Relaxed structures: Fm-3m MgO(100) on I41/amd BaCu2O2(101)

8 cells of MgO(100) on 2 of BaCu2O2(101), with [03-1] along [1-1-1]; the film is strained by −2.6% and −3.8% in the plane and +2.1% along its normal. The learned potential PET-MAD placed the film on the substrate, for up to three pairs of terminations. DFT then relaxed up to 6 Å on each side of the interface, with the rest of the substrate held and the rest of the film rigid, and the same atoms of each slab alone.

The interface (16 Ba, 32 Cu, 72 Mg and 104 O atoms), relaxed in r2SCAN+rVV10:
224
Lattice="2.8463 5.7651 0 -8.539 5.7651 0 0 0 51.84" pbc="T T F"
Ba -2.497 4.84 6.736
Ba -5.908 10.607 6.813
O -5.976 4.91 6.905
O -0.032 4.947 6.989
Cu -2.839 8.911 7.298
O -2.842 2.944 8.373
O -5.692 8.65 8.419
Cu -1.363 7.513 8.536
Cu -4.308 7.459 8.565
Cu -1.475 1.778 8.659
Cu -5.755 5.098 8.724
Cu -7.075 7.49 8.667
Cu 0.001 4.838 8.769
O -2.808 6.431 8.835
O -0.03 0.699 8.904
Ba -2.864 4.479 10.539
O -5.652 4.62 10.531
O 0.012 4.586 10.587
Ba -5.673 10.247 10.556
Cu -5.68 6.303 11.196
Cu 0.007 6.287 11.22
O -2.846 2.234 11.85
Ba 0 2.324 11.798
O -5.693 7.999 11.85
Ba -2.846 8.089 11.798
O 0 0.054 13.087
O -2.846 5.819 13.087
Cu -2.846 1.937 13.655
Cu -7.116 4.819 13.655
Cu -4.269 4.819 13.655
Cu -1.423 4.819 13.655
Cu 1.423 4.819 13.655
Cu -5.693 7.702 13.655
O 0 3.819 14.222
O -2.846 9.584 14.222
Ba 0 1.549 15.511
Ba -2.846 7.314 15.511
O -5.693 7.404 15.46
O 0 7.404 15.46
Cu -2.846 3.342 16.13
Cu -5.693 9.107 16.13
Ba -5.693 5.135 16.749
Ba 0 5.135 16.749
O -2.846 5.044 16.8
O -5.693 10.809 16.8
O 0 2.864 18.038
O -2.846 8.63 18.038
Cu -1.423 1.865 18.605
Cu -2.846 4.747 18.605
Cu -7.116 7.63 18.605
Cu -4.269 7.63 18.605
Cu -1.423 7.63 18.605
Cu -5.693 10.512 18.605
O -5.693 6.63 19.173
O 0 6.63 19.173
O -2.867 4.461 20.398
O -5.671 10.292 20.41
Ba -5.69 4.355 20.5
Ba 0.001 4.38 20.512
Cu 0.012 0.444 21.111
Cu -2.853 6.141 21.09
Ba -5.681 7.997 21.64
Ba -2.852 2.2 21.681
O 0.009 2.126 21.805
O -2.841 7.803 21.805
O 0.008 5.804 23.116
O -5.691 5.885 23.121
Cu 1.466 4.794 23.528
Cu 0.019 1.919 23.628
Cu -1.48 4.842 23.555
Cu -7.127 4.864 23.585
Cu -4.233 4.897 23.602
Cu -2.838 7.297 23.598
O -2.877 3.735 23.9
O -5.653 9.489 23.858
Cu -2.816 9.296 24.931
Ba -5.846 7.446 25.348
Ba 0.204 7.369 25.322
O 0.015 1.732 25.423
O -2.843 7.512 25.448
Mg 0.011 1.779 27.477
Mg -2.835 7.526 27.526
O -4.243 3.201 27.936
O -1.438 3.196 27.923
O 1.461 3.201 27.917
O -7.076 6.115 27.91
O -4.284 6.107 27.927
O -1.387 6.101 27.915
O 1.401 6.11 27.889
O -4.279 8.969 27.928
Mg -5.682 4.633 28.004
Mg 0.008 4.624 28.002
Mg -2.838 4.67 27.976
Mg -5.681 10.447 27.971
Mg -5.673 7.546 28.239
Mg -0.001 7.544 28.23
Mg -4.287 3.209 30.146
Mg -1.385 3.206 30.14
Mg 1.406 3.209 30.142
O -2.835 4.641 30.119
O -5.684 4.671 30.124
O 0.012 4.669 30.116
Mg -7.136 6.105 30.142
Mg -4.229 6.101 30.145
Mg -1.442 6.1 30.144
Mg 1.463 6.104 30.143
Mg -4.231 8.977 30.148
O -5.683 10.411 30.112
O 0.01 1.773 30.211
O -5.682 7.539 30.192
O -2.836 7.538 30.207
O 0.01 7.535 30.188
Mg 0.01 1.774 32.299
O -4.258 3.22 32.297
O -1.414 3.221 32.297
O 1.435 3.222 32.297
Mg -5.682 4.66 32.301
Mg -2.836 4.653 32.301
Mg 0.01 4.658 32.301
O -7.105 6.092 32.299
O -4.259 6.092 32.298
O -1.412 6.091 32.297
O 1.432 6.092 32.297
Mg -5.683 7.539 32.303
Mg -2.836 7.539 32.299
Mg 0.011 7.538 32.302
O -4.26 8.987 32.297
Mg -5.683 10.42 32.301
O 0.011 1.774 34.442
Mg -4.259 3.216 34.442
Mg -1.413 3.216 34.442
Mg 1.434 3.216 34.442
O -5.682 4.657 34.442
O -2.836 4.657 34.442
O 0.011 4.657 34.442
Mg -7.105 6.098 34.442
Mg -4.259 6.098 34.442
Mg -1.413 6.098 34.442
Mg 1.434 6.098 34.442
O -5.682 7.54 34.442
O -2.836 7.54 34.442
O 0.011 7.54 34.442
Mg -4.259 8.981 34.442
O -5.682 10.422 34.442
Mg 0.011 1.774 36.578
O -4.259 3.216 36.578
O -1.413 3.216 36.578
O 1.434 3.216 36.578
Mg -5.682 4.657 36.578
Mg -2.836 4.657 36.578
Mg 0.011 4.657 36.578
O -7.105 6.098 36.578
O -4.259 6.098 36.578
O -1.413 6.098 36.578
O 1.434 6.098 36.578
Mg -5.682 7.54 36.578
Mg -2.836 7.54 36.578
Mg 0.011 7.54 36.578
O -4.259 8.981 36.578
Mg -5.682 10.422 36.578
O 0.011 1.774 38.713
Mg -4.259 3.216 38.713
Mg -1.413 3.216 38.713
Mg 1.434 3.216 38.713
O -5.682 4.657 38.713
O -2.836 4.657 38.713
O 0.011 4.657 38.713
Mg -7.105 6.098 38.713
Mg -4.259 6.098 38.713
Mg -1.413 6.098 38.713
Mg 1.434 6.098 38.713
O -5.682 7.54 38.713
O -2.836 7.54 38.713
O 0.011 7.54 38.713
Mg -4.259 8.981 38.713
O -5.682 10.422 38.713
O -4.26 3.215 40.832
O -1.414 3.215 40.832
O 1.432 3.215 40.832
O -7.107 6.098 40.832
O -4.26 6.098 40.832
O -1.414 6.098 40.832
O 1.432 6.098 40.832
O -4.26 8.98 40.832
Mg 0.009 1.774 40.853
Mg -5.684 4.657 40.853
Mg -2.837 4.657 40.853
Mg 0.009 4.657 40.853
Mg -5.683 7.539 40.853
Mg -2.837 7.539 40.853
Mg 0.009 7.539 40.853
Mg -5.683 10.422 40.853
O 0.008 1.774 42.964
Mg -4.261 3.215 42.984
Mg -1.415 3.215 42.984
Mg 1.431 3.215 42.984
O -5.685 4.656 42.964
O -2.838 4.656 42.964
O 0.008 4.656 42.964
Mg -7.108 6.098 42.984
Mg -4.261 6.098 42.984
Mg -1.415 6.098 42.984
Mg 1.431 6.098 42.984
O -5.685 7.539 42.964
O -2.839 7.539 42.964
O 0.008 7.539 42.964
Mg -4.261 8.98 42.984
O -5.685 10.421 42.964
Mg 0.008 1.774 45.113
O -4.261 3.215 45.122
O -1.415 3.215 45.122
O 1.431 3.215 45.122
Mg -5.685 4.657 45.113
Mg -2.839 4.657 45.113
Mg 0.008 4.657 45.113
O -7.108 6.098 45.122
O -4.261 6.098 45.122
O -1.415 6.098 45.122
O 1.431 6.098 45.122
Mg -5.685 7.539 45.113
Mg -2.839 7.539 45.113
Mg 0.008 7.539 45.113
O -4.261 8.98 45.122
Mg -5.685 10.422 45.113

The strained slab of Fm-3m MgO(100) alone (72 Mg and 72 O atoms), relaxed in r2SCAN+rVV10:
144
Lattice="2.8463 5.7651 0 -8.539 5.7651 0 0 0 30.24" pbc="T T F"
O -4.256 3.222 6.531
O -1.41 3.222 6.531
O 1.437 3.222 6.531
O -7.102 6.105 6.531
O -4.256 6.105 6.531
O -1.41 6.105 6.531
O 1.437 6.105 6.531
O -4.256 8.987 6.531
Mg 0.014 1.781 6.568
Mg -5.679 4.663 6.568
Mg -2.833 4.663 6.568
Mg 0.014 4.663 6.568
Mg -5.679 7.546 6.568
Mg -2.833 7.546 6.568
Mg 0.014 7.546 6.568
Mg -5.679 10.429 6.568
O 0.014 1.781 8.7
Mg -4.256 3.222 8.694
Mg -1.41 3.222 8.694
Mg 1.437 3.222 8.694
O -5.679 4.663 8.7
O -2.833 4.663 8.7
O 0.014 4.663 8.7
Mg -7.102 6.105 8.694
Mg -4.256 6.105 8.694
Mg -1.409 6.105 8.694
Mg 1.437 6.105 8.694
O -5.679 7.546 8.7
O -2.833 7.546 8.7
O 0.014 7.546 8.7
Mg -4.256 8.987 8.694
O -5.679 10.429 8.7
Mg 0.014 1.781 10.841
O -4.256 3.222 10.841
O -1.409 3.222 10.841
O 1.437 3.222 10.841
Mg -5.679 4.663 10.841
Mg -2.833 4.663 10.841
Mg 0.014 4.663 10.841
O -7.102 6.105 10.841
O -4.256 6.105 10.841
O -1.409 6.105 10.841
O 1.437 6.105 10.841
Mg -5.679 7.546 10.841
Mg -2.833 7.546 10.841
Mg 0.014 7.546 10.841
O -4.256 8.987 10.841
Mg -5.679 10.428 10.841
O 0.014 1.781 12.984
Mg -4.255 3.222 12.984
Mg -1.409 3.222 12.984
Mg 1.437 3.222 12.984
O -5.679 4.663 12.984
O -2.832 4.663 12.984
O 0.014 4.663 12.984
Mg -7.102 6.105 12.984
Mg -4.255 6.105 12.984
Mg -1.409 6.105 12.984
Mg 1.437 6.105 12.984
O -5.679 7.546 12.984
O -2.832 7.546 12.984
O 0.014 7.546 12.984
Mg -4.255 8.987 12.984
O -5.679 10.428 12.984
Mg 0.014 1.781 15.12
O -4.255 3.222 15.12
O -1.409 3.222 15.12
O 1.437 3.222 15.12
Mg -5.679 4.663 15.12
Mg -2.832 4.663 15.12
Mg 0.014 4.663 15.12
O -7.102 6.105 15.12
O -4.255 6.105 15.12
O -1.409 6.105 15.12
O 1.437 6.105 15.12
Mg -5.679 7.546 15.12
Mg -2.832 7.546 15.12
Mg 0.014 7.546 15.12
O -4.255 8.987 15.12
Mg -5.679 10.428 15.12
O 0.014 1.781 17.256
Mg -4.255 3.222 17.256
Mg -1.409 3.222 17.256
Mg 1.437 3.222 17.256
O -5.679 4.663 17.256
O -2.832 4.663 17.256
O 0.014 4.663 17.256
Mg -7.102 6.105 17.256
Mg -4.255 6.105 17.256
Mg -1.409 6.105 17.256
Mg 1.437 6.105 17.256
O -5.679 7.546 17.256
O -2.832 7.546 17.256
O 0.014 7.546 17.256
Mg -4.255 8.987 17.256
O -5.679 10.428 17.256
Mg 0.013 1.781 19.395
O -4.257 3.222 19.375
O -1.411 3.222 19.375
O 1.436 3.222 19.375
Mg -5.68 4.663 19.395
Mg -2.834 4.663 19.395
Mg 0.013 4.663 19.395
O -7.103 6.104 19.375
O -4.257 6.104 19.375
O -1.411 6.104 19.375
O 1.436 6.104 19.375
Mg -5.68 7.546 19.395
Mg -2.834 7.546 19.395
Mg 0.013 7.546 19.395
O -4.257 8.987 19.375
Mg -5.68 10.428 19.395
O 0.011 1.78 21.506
Mg -4.258 3.222 21.526
Mg -1.412 3.222 21.526
Mg 1.435 3.222 21.526
O -5.681 4.663 21.506
O -2.835 4.663 21.506
O 0.011 4.663 21.506
Mg -7.104 6.104 21.526
Mg -4.258 6.104 21.526
Mg -1.412 6.104 21.526
Mg 1.435 6.104 21.526
O -5.681 7.545 21.506
O -2.835 7.545 21.506
O 0.011 7.545 21.506
Mg -4.258 8.987 21.526
O -5.681 10.428 21.506
Mg 0.011 1.78 23.655
O -4.258 3.222 23.664
O -1.412 3.222 23.664
O 1.435 3.222 23.664
Mg -5.681 4.663 23.655
Mg -2.835 4.663 23.655
Mg 0.011 4.663 23.655
O -7.104 6.104 23.664
O -4.258 6.104 23.664
O -1.412 6.104 23.664
O 1.435 6.104 23.664
Mg -5.681 7.546 23.655
Mg -2.835 7.546 23.655
Mg 0.011 7.546 23.655
O -4.258 8.987 23.664
Mg -5.681 10.428 23.655
